Relaxed structures: I41/amd Sn(110) on Fddd TiGe2(111)

4 cells of Sn(110) on 2 of TiGe2(111), with [001] along [01-1]; the film is strained by −3.3% and −4.6% in the plane and +3.7% along its normal. The learned potential PET-MAD placed the film on the substrate, for up to three pairs of terminations. DFT then relaxed up to 6 Å on each side of the interface, with the rest of the substrate held and the rest of the film rigid, and the same atoms of each slab alone.

The interface (Ge24Sn24Ti12), relaxed in r2SCAN+rVV10:
60
Lattice="-3.7083 4.8769 0 -6.2376 -4.8769 0 0 0 38.4" pbc="T T F"
Ge -4.941 -2.243 7.573
Ge -3.676 2.634 7.573
Ge -7.214 0.472 8.214
Ge -2.241 0.472 8.214
Ti -7.366 -2.051 8.637
Ti -6.101 2.826 8.637
Ti -9.817 -0.048 9.525
Ti -4.844 -0.048 9.525
Ge -4.853 -2.67 10.021
Ge -3.588 2.206 10.021
Ge -7.369 -0.67 10.826
Ge -2.396 -0.67 10.826
Ge -7.345 -3.287 11.175
Ge -6.08 1.59 11.175
Ge -4.886 -1.316 12.189
Ge -3.622 3.561 12.189
Ti -8.604 0.946 12.472
Ti -3.632 0.946 12.472
Ti -6.133 2.914 13.445
Ti -7.39 -1.969 13.456
Ge -6.179 0.323 13.788
Ge -1.214 0.328 13.812
Ge -3.688 2.215 14.732
Ge -4.965 -2.642 14.753
Ge -8.67 -0.403 15.096
Ge -3.685 -0.396 15.136
Ge -6.197 1.665 16.021
Ge -7.411 -3.252 16.149
Ti -6.239 -0.971 16.311
Ti -4.927 3.875 16.296
Ti -8.694 0.87 17.323
Ti -3.707 0.868 17.385
Ge -2.635 3.19 17.725
Ge -4.013 -1.668 17.838
Ge -6.186 0.744 18.413
Ge -1.254 0.32 18.53
Sn -4.88 2.695 19.823
Sn -5.766 -2.975 20.018
Sn -7.711 -0.739 20.102
Sn -3.45 -0.027 20.292
Sn -3.562 -2.665 22.229
Sn -1.351 0.947 22.266
Sn -5.556 -0.237 22.444
Sn -3.29 3.344 22.376
Sn -6.58 -2.155 24.491
Sn -2.53 -0.882 24.477
Sn -8.397 0.358 24.481
Sn -4.378 1.541 24.507
Sn -4.551 -1.485 26.611
Sn -0.505 -0.265 26.611
Sn -6.405 0.954 26.611
Sn -2.36 2.173 26.611
Sn -5.649 -3.307 28.79
Sn -7.503 -0.869 28.79
Sn -3.457 0.35 28.79
Sn -5.311 2.789 28.79
Sn -3.626 -2.698 30.884
Sn -5.48 -0.26 30.884
Sn -1.434 0.959 30.884
Sn -3.289 3.398 30.884

The strained slab of I41/amd Sn(110) alone (Sn24), relaxed in r2SCAN+rVV10:
24
Lattice="-3.7083 4.8769 0 -6.2376 -4.8769 0 0 0 24" pbc="T T F"
Sn -5.481 -3.842 6.692
Sn -7.335 -1.403 6.692
Sn -3.291 -0.181 6.693
Sn -5.146 2.257 6.693
Sn -3.738 -2.607 8.702
Sn -5.592 -0.169 8.702
Sn -1.55 1.057 8.701
Sn -3.404 3.496 8.701
Sn -6.349 -2.389 10.964
Sn -2.3 -1.176 10.964
Sn -8.203 0.049 10.964
Sn -4.154 1.263 10.964
Sn -4.485 -1.406 13.047
Sn -0.439 -0.187 13.047
Sn -6.339 1.032 13.047
Sn -2.293 2.251 13.047
Sn -5.582 -3.229 15.226
Sn -7.436 -0.791 15.226
Sn -3.391 0.428 15.226
Sn -5.245 2.867 15.226
Sn -3.56 -2.62 17.32
Sn -5.414 -0.182 17.32
Sn -1.368 1.037 17.32
Sn -3.222 3.476 17.32
